Relaxed crystal structures

Ba2BiRuO6 (P63/mmc), relaxed in r2SCAN:
{"group": "P6_3/mmc", "cell": {"a": 6.074, "c": 20.141}, "sites": [["Ba", "2a", 0, 0, 0], ["Ba", "2c", "1/3", "2/3", 0.25], ["Ba", "4f", "1/3", "2/3", 0.643], ["Bi", "4f", "1/3", "2/3", 0.0613], ["Ru", "4e", 0, 0, 0.1859], ["O", "6g", 0.5, 0, 0], ["O", "6h", 0.8468, 0.6936, 0.25], ["O", "12k", 0.1506, 0.3012, 0.1354]]}

Ba2BiNbO6 (R-3), relaxed in r2SCAN:
{"group": "R-3", "cell": {"a": 6.095, "c": 14.709}, "sites": [["Ba", "6c", 0, 0, 0.2512], ["Bi", "3a", 0, 0, 0], ["Nb", "3b", 0, 0, 0.5], ["O", "18f", 0.2352, 0.3631, 0.0887]]}

Ba2CeThO6 (P21/c), relaxed in r2SCAN:
{"group": "P2_1/n", "cell": {"a": 6.3, "b": 6.319, "c": 8.9, "beta": 89.89}, "sites": [["Ba", "4e", 0.9916, 0.5275, 0.2498], ["Ce", "2a", 0, 0, 0], ["Th", "2d", 0, 0, 0.5], ["O", "4e", 0.0862, 0.9767, 0.2469], ["O", "4e", 0.7194, 0.7869, 0.0465], ["O", "4e", 0.2131, 0.7183, 0.9533]]}

Ba2TiO3(TeO3) (R3), relaxed in r2SCAN:
{"group": "R3", "cell": {"a": 5.921, "c": 15.01}, "sites": [["Ba", "3a", 0, 0, 0.262], ["Ba", "3a", 0, 0, 0.7695], ["Te", "3a", 0, 0, 0.0198], ["Ti", "3a", 0, 0, 0.5174], ["O", "9b", 0.1811, 0.3269, 0.0867], ["O", "9b", 0.7929, 0.6422, 0.9075]]}

Ba2BiVO6 (Cmc21), relaxed in r2SCAN:
{"group": "Cmc2_1", "cell": {"a": 10.048, "b": 12.805, "c": 5.86}, "sites": [["Ba", "8b", 0.3023, 0.1117, 0.75], ["Bi", "4a", 0, 0.0768, 0.2726], ["V", "4a", 0, 0.6873, 0.2026], ["O", "8b", 0.1338, 0.0057, 0.012], ["O", "8b", 0.361, 0.2454, 0.0905], ["O", "4a", 0, 0.6909, 0.4941], ["O", "4a", 0, 0.562, 0.0963]]}

Ba2PbO2(SO4) (Cmc21), relaxed in r2SCAN:
{"group": "Cmc2_1", "cell": {"a": 9.672, "b": 13.345, "c": 6.012}, "sites": [["Ba", "8b", 0.2818, 0.1111, 0.75], ["Pb", "4a", 0, 0.081, 0.2383], ["S", "4a", 0, 0.6656, 0.2128], ["O", "8b", 0.1463, -0.0061, -0.0128], ["O", "8b", 0.3739, 0.223, 0.1533], ["O", "4a", 0, 0.644, 0.4536], ["O", "4a", 0, 0.5702, 0.0829]]}

Ba2PbCeO6 (P21/c), relaxed in r2SCAN:
{"group": "P2_1/n", "cell": {"a": 6.179, "b": 6.14, "c": 8.671, "beta": 90.15}, "sites": [["Ba", "4e", 0.9951, 0.5108, 0.2509], ["Ce", "2a", 0, 0, 0], ["Pb", "2d", 0, 0, 0.5], ["O", "4e", 0.0647, 0.9936, 0.2528], ["O", "4e", 0.7319, 0.763, 0.0345], ["O", "4e", 0.2386, 0.7331, 0.9651]]}

Ba2BiO2(PO4) (Cmc21), relaxed in r2SCAN:
{"group": "Cmc2_1", "cell": {"a": 9.909, "b": 12.632, "c": 5.809}, "sites": [["Ba", "8b", 0.3036, 0.1149, 0.75], ["Bi", "4a", 0, 0.0781, 0.2697], ["P", "4a", 0, 0.6833, 0.2055], ["O", "8b", 0.1351, 0.0043, 0.0095], ["O", "8b", 0.3717, 0.2398, 0.114], ["O", "4a", 0, 0.6834, 0.4702], ["O", "4a", 0, 0.5686, 0.1064]]}

Ba2BiNbO6 (Cmc21), relaxed in r2SCAN:
{"group": "Cmc2_1", "cell": {"a": 10.19, "b": 12.988, "c": 5.949}, "sites": [["Ba", "8b", 0.3009, 0.1094, 0.75], ["Bi", "4a", 0, 0.0745, 0.2712], ["Nb", "4a", 0, 0.6892, 0.2084], ["O", "8b", 0.1326, 0.0061, 0.0121], ["O", "8b", 0.3517, 0.2481, 0.084], ["O", "4a", 0, 0.6939, 0.5196], ["O", "4a", 0, 0.5561, 0.095]]}

Ba2BiNbO6 (Cmc21), relaxed in LAK:
{"group": "Cmc2_1", "cell": {"a": 10.247, "b": 12.985, "c": 6.019}, "sites": [["Ba", "8b", 0.3011, 0.109, 0.75], ["Bi", "4a", 0, 0.076, 0.2673], ["Nb", "4a", 0, 0.6889, 0.2115], ["O", "8b", 0.1331, 0.0061, 0.0102], ["O", "8b", 0.3525, 0.2475, 0.0852], ["O", "4a", 0, 0.6972, 0.5198], ["O", "4a", 0, 0.5541, 0.1062]]}

Ba2PbMoO6 (Cmc21), relaxed in r2SCAN:
{"group": "Cmc2_1", "cell": {"a": 9.886, "b": 14.082, "c": 6.096}, "sites": [["Ba", "8b", 0.2776, 0.1058, 0.75], ["Pb", "4a", 0, 0.0758, 0.2429], ["Mo", "4a", 0, 0.6713, 0.2086], ["O", "8b", 0.145, -0.0052, -0.0097], ["O", "8b", 0.3527, 0.233, 0.1275], ["O", "4a", 0, 0.6513, 0.4952], ["O", "4a", 0, 0.5635, 0.058]]}

Ba2BiO2(AsO4) (Cmc21), relaxed in r2SCAN:
{"group": "Cmc2_1", "cell": {"a": 10.036, "b": 12.824, "c": 5.876}, "sites": [["Ba", "8b", 0.3018, 0.1118, 0.75], ["Bi", "4a", 0, 0.0763, 0.2689], ["As", "4a", 0, 0.6846, 0.2079], ["O", "8b", 0.1339, 0.0045, 0.0095], ["O", "8b", 0.3612, 0.2425, 0.1019], ["O", "4a", 0, 0.6905, 0.4945], ["O", "4a", 0, 0.5599, 0.1057]]}

Ba2BiVO6 (Cmc21), relaxed in r2SCANh:
{"group": "Cmc2_1", "cell": {"a": 10.034, "b": 12.822, "c": 5.84}, "sites": [["Ba", "8b", 0.3019, 0.1118, 0.75], ["Bi", "4a", 0, 0.0765, 0.2719], ["V", "4a", 0, 0.6869, 0.2027], ["O", "8b", 0.133, 0.0054, 0.0117], ["O", "8b", 0.3612, 0.2449, 0.092], ["O", "4a", 0, 0.6897, 0.4939], ["O", "4a", 0, 0.5626, 0.0951]]}
